Relaxed structures from a DFT study of gaseous GeClI3; name: chlorotriiodogermane

They can include metastable forms and fragments. An ion may have rearranged or come apart. Learned potentials proposed many of the starting structures.

The neutral form of GeClI3 (1 Cl, 1 Ge and 3 I atoms, singlet), relaxed in ωB97X-D3(BJ):
5
pbc="F F F"
Ge 0.029 -0.022 -0.016
Cl 1.579 -1.189 -0.893
I 0.82 2.301 0.174
I -0.476 -0.949 2.207
I -1.952 -0.141 -1.472

The cation of GeClI3 (1 Cl, 1 Ge and 3 I atoms, charge +1, doublet), relaxed in ωB97X-D3(BJ):
5
pbc="F F F"
Ge 0.006 -0.148 -0.265
Cl 1.64 -1.288 -0.878
I 0.747 2.032 0.746
I -0.517 -0.542 2.163
I -1.875 -0.055 -1.766

The anion of GeClI3 (1 Cl, 1 Ge and 3 I atoms, charge -1, doublet), relaxed in ωB97X-D3(BJ):
5
pbc="F F F"
Ge 0.118 -0.024 0.039
Cl -1.906 0.546 -0.658
I 1.276 2.367 0.305
I 0.96 -1.555 -1.969
I -0.448 -1.335 2.282
